Relaxed surfaces of BeFeIr2 (Fm-3m)

Miller indices refer to the conventional cell with roughly a = 5.8 Å. A slab's termination, or an adsorbate's site, needn't be the most stable one. Unless it was free, the lattice is the bulk crystal's, which may come from another functional.

A (111) slab (8 Be, 8 Fe and 16 Ir atoms, net moment 32 μB), relaxed in r2SCAN:
32
Lattice="4.1104 0 0 0 7.1195 0 0 0 27.7446" pbc="T T F"
Be 0 7.114 7.546
Ir 0 2.322 8.194
Ir 2.055 5.973 8.165
Fe 2.055 1.177 8.741
Fe 0 4.76 8.737
Ir 2.055 3.562 9.647
Ir 0 0.011 9.793
Be 2.055 5.921 10.528
Be 0 2.392 10.556
Ir 2.055 1.181 11.338
Ir 0 4.747 11.321
Fe 0 0.002 12.247
Fe 2.055 3.555 12.163
Ir 0 2.382 13.036
Ir 2.055 5.922 13.008
Be 2.055 1.194 13.871
Be 0 4.739 13.874
Ir 0 0.011 14.736
Ir 2.055 3.551 14.709
Fe 2.055 5.931 15.497
Fe 0 2.378 15.582
Ir 2.055 1.185 16.423
Ir 0 4.752 16.406
Be 0 0.012 17.216
Be 2.055 3.541 17.188
Ir 2.055 5.922 17.951
Ir 0 2.371 18.097
Fe 2.055 1.173 19.007
Fe 0 4.756 19.004
Ir 2.055 3.611 19.551
Ir 0 7.08 19.58
Be 2.055 5.939 20.199

A (100) slab (4 Be, 4 Fe and 8 Ir atoms, net moment 17 μB), relaxed in r2SCAN with the first 8 atoms held:
16
Lattice="4.1104 0 0 0 4.1104 0 0 0 24.4928" pbc="T T F"
Ir 2.055 0 10.067
Ir 0 2.055 10.067
Be 0 0 11.52
Fe 2.055 2.055 11.52
Ir 2.055 0 12.973
Ir 0 2.055 12.973
Fe 0 0 14.426
Be 2.055 2.055 14.426
Ir 2.055 0 7.277
Ir 0 2.055 7.277
Be 2.055 2.055 8.534
Fe 0 0 8.578
Ir 2.055 0 15.959
Ir 0 2.055 15.959
Be 0 0 17.011
Fe 2.055 2.055 17.367

A (331) slab (16 Be, 16 Fe and 32 Ir atoms, net moment 64.5 μB), relaxed in r2SCAN:
64
Lattice="8.2209 0 0 2.0552 8.9585 0 0 0 24.9888" pbc="T T F"
Be 2.059 8.778 7.507
Fe 2.051 5.959 7.738
Ir 4.044 7.383 7.743
Ir 8.291 7.378 7.747
Fe 6.172 5.964 7.752
Ir 4.11 4.623 8.283
Ir 8.227 4.58 8.271
Be 2.057 3.28 8.63
Be 6.164 3.287 8.569
Ir 8.222 1.92 8.812
Ir 4.107 1.953 8.912
Fe 2.046 0.542 9.011
Fe 6.172 0.549 8.969
Ir 6.168 8.029 9.367
Ir 2.052 7.991 9.584
Be 4.106 6.58 9.868
Be 8.225 6.56 9.861
Ir 2.053 5.192 10.191
Ir 6.166 5.195 10.167
Fe 8.224 3.752 10.543
Fe 4.107 3.762 10.555
Ir 6.168 2.345 10.834
Ir 2.054 2.332 10.889
Be 4.106 0.901 11.131
Be 8.223 0.935 11.12
Ir 8.221 8.516 11.432
Ir 4.106 8.523 11.462
Fe 6.166 7.134 11.75
Fe 2.051 7.096 11.867
Ir 4.118 5.697 12.144
Ir 8.21 5.689 12.145
Be 6.167 4.235 12.489
Be 2.054 4.252 12.499
Ir 4.103 2.79 12.845
Ir 8.231 2.798 12.844
Fe 6.17 1.39 13.122
Fe 2.055 1.353 13.239
Ir 6.17 8.923 13.527
Ir 2.055 8.929 13.556
Be 4.115 7.586 13.858
Be 8.219 7.552 13.869
Ir 6.167 6.155 14.1
Ir 2.052 6.142 14.154
Fe 4.114 4.725 14.434
Fe 8.217 4.735 14.446
Ir 2.054 3.292 14.822
Ir 6.167 3.295 14.797
Be 4.115 1.907 15.12
Be 8.217 1.927 15.128
Ir 6.168 0.496 15.405
Ir 2.053 0.458 15.622
Fe 2.049 7.938 16.02
Fe 6.175 7.945 15.978
Ir 4.114 6.534 16.077
Ir 8.22 6.567 16.176
Be 2.057 5.2 16.42
Be 6.164 5.207 16.359
Ir 4.111 3.864 16.706
Ir 8.215 3.907 16.718
Ir 4.177 1.104 17.246
Ir 8.151 1.109 17.241
Fe 2.049 2.523 17.237
Fe 6.169 2.528 17.251
Be 8.217 8.667 17.482

A (311) slab (12 Be, 12 Fe and 24 Ir atoms, net moment 51.9 μB), relaxed in r2SCAN:
48
Lattice="7.1195 0 0 2.3732 7.8709 0 0 0 24.8362" pbc="T T F"
Fe 2.445 3.554 7.219
Ir 7.227 4.272 7.846
Ir 6.37 0.214 7.929
Be 3.511 1.087 8.326
Be 4.759 5.007 8.272
Ir 1.215 1.779 8.48
Ir 2.414 5.712 8.47
Fe 5.84 2.521 8.765
Fe 7.001 6.492 8.794
Ir 4.677 7.18 9.268
Ir 3.563 3.214 9.357
Be 1.211 3.931 9.82
Be 2.384 7.864 9.99
Ir 4.754 0.721 10.241
Ir 5.92 4.647 10.252
Fe 3.544 5.383 10.65
Fe 2.363 1.421 10.668
Ir 7.097 2.174 11.088
Ir 8.266 6.074 11.094
Be 5.91 6.811 11.477
Be 4.749 2.854 11.581
Ir 2.368 3.587 11.984
Ir 3.564 7.504 12.003
Fe 5.942 0.355 12.404
Fe 7.11 4.296 12.432
Ir 4.742 5.018 12.833
Ir 3.565 1.064 12.852
Be 1.184 1.797 13.255
Be 2.396 5.711 13.359
Ir 5.956 2.477 13.748
Ir 7.16 6.448 13.742
Fe 3.57 3.23 14.168
Fe 4.762 7.139 14.186
Ir 0.013 0.004 14.584
Ir 8.298 3.93 14.595
Be 5.922 4.658 14.846
Be 4.722 0.72 15.016
Ir 2.37 1.437 15.479
Ir 3.629 5.342 15.568
Fe 8.425 6.03 16.042
Fe 7.213 2.13 16.071
Ir 4.718 2.872 16.356
Ir 5.892 6.81 16.366
Be 2.421 3.564 16.51
Be 3.547 7.514 16.564
Ir 6.682 4.437 16.908
Ir 5.825 0.379 16.99
Fe 3.487 1.097 17.617

A (210) slab (16 Be, 16 Fe and 32 Ir atoms, net moment 66.7 μB), relaxed in r2SCAN:
64
Lattice="5.813 0 0 0 12.9983 0 0 0 24.7187" pbc="T T F"
Fe 2.907 12.956 7.147
Be 0 12.746 7.507
Ir 1.462 4.612 8.023
Ir 4.351 4.612 8.023
Ir 1.5 11.055 7.957
Ir 4.313 11.055 7.957
Fe 0 2.632 8.319
Fe 2.907 8.967 8.362
Be 0 9.138 8.519
Be 2.907 2.692 8.573
Ir 1.467 0.724 9.035
Ir 4.346 0.724 9.035
Ir 1.364 7.104 9.065
Ir 4.449 7.104 9.065
Be 0 5.16 9.837
Fe 0 11.718 9.796
Be 2.907 11.726 9.777
Fe 2.907 5.254 9.861
Ir 1.431 3.23 10.413
Ir 4.382 3.23 10.413
Ir 1.475 9.719 10.394
Ir 4.338 9.719 10.394
Be 2.907 7.748 10.893
Be 0 1.284 11.036
Fe 2.907 1.292 11.041
Fe 0 7.79 11.005
Ir 1.452 12.353 11.731
Ir 4.361 12.353 11.731
Ir 1.439 5.857 11.778
Ir 4.374 5.857 11.778
Be 0 10.39 12.341
Fe 2.907 10.401 12.343
Fe 0 3.898 12.376
Be 2.907 3.908 12.377
Ir 1.467 8.441 12.941
Ir 4.346 8.441 12.941
Ir 1.454 1.945 12.987
Ir 4.359 1.945 12.987
Fe 0 0.008 13.677
Be 2.907 0.015 13.682
Fe 2.907 6.508 13.713
Be 0 6.55 13.825
Ir 1.431 4.58 14.325
Ir 4.382 4.58 14.325
Ir 1.476 11.068 14.306
Ir 4.337 11.068 14.306
Be 0 2.573 14.942
Fe 2.907 2.58 14.923
Fe 0 9.044 14.857
Be 2.907 9.138 14.882
Ir 1.439 0.576 15.683
Ir 4.374 0.576 15.683
Ir 1.542 7.194 15.654
Ir 4.271 7.194 15.654
Be 0 11.606 16.146
Be 2.907 5.16 16.2
Fe 0 5.331 16.356
Fe 2.907 11.666 16.399
Ir 1.444 9.686 16.696
Ir 4.369 9.686 16.696
Ir 1.406 3.243 16.761
Ir 4.407 3.243 16.761
Be 2.907 1.552 17.212
Fe 0 1.342 17.572

A (211) slab (9 Be, 9 Fe and 18 Ir atoms, net moment 37.7 μB), relaxed in r2SCAN:
36
Lattice="4.1104 0 0 0 10.0685 0 0 0 23.8126" pbc="T T F"
Fe 0 5.178 7.108
Ir 0 7.707 7.311
Be 0 0.12 7.409
Ir 0 2.613 7.45
Fe 2.055 1.56 8.205
Ir 2.055 4.231 8.245
Be 2.055 6.663 8.333
Ir 2.055 9.15 8.273
Ir 0 5.874 9.5
Ir 0 0.826 9.592
Be 0 3.373 9.582
Fe 0 8.405 9.602
Ir 2.055 2.477 10.68
Fe 2.055 5.008 10.656
Be 2.055 10.037 10.704
Ir 2.055 7.535 10.76
Fe 0 1.678 11.906
Ir 0 4.194 11.86
Be 0 6.712 11.906
Ir 0 9.231 11.953
Ir 2.055 0.879 13.133
Be 2.055 3.388 13.109
Ir 2.055 5.89 13.053
Fe 2.055 8.417 13.157
Ir 0 2.531 14.221
Fe 0 5.02 14.21
Be 0 10.051 14.231
Ir 0 7.551 14.313
Ir 2.055 4.274 15.54
Be 2.055 6.762 15.479
Fe 2.055 1.796 15.607
Ir 2.055 9.194 15.568
Ir 0 0.743 16.362
Be 0 3.236 16.404
Ir 0 5.718 16.502
Fe 0 8.247 16.705
